Relaxed surfaces of TaRe2Ti2Au2 (I4/mmm)

Miller indices refer to the conventional cell with roughly a = 3.2 Å, c = 21.8 Å. A slab's termination, or an adsorbate's site, needn't be the most stable one. Unless it was free, the lattice is the bulk crystal's, which may come from another functional.

A (001) slab (2 Au, 2 Re, 1 Ta and 2 Ti atoms), relaxed in r2SCAN:
7
Lattice="3.2119 0 0 0 3.2119 0 0 0 24.0274" pbc="T T F"
Au 0 0 7.357
Ti 1.606 1.606 8.964
Re 0 0 10.429
Ta 1.606 1.606 12.014
Re 0 0 13.599
Ti 1.606 1.606 15.063
Au 0 0 16.67
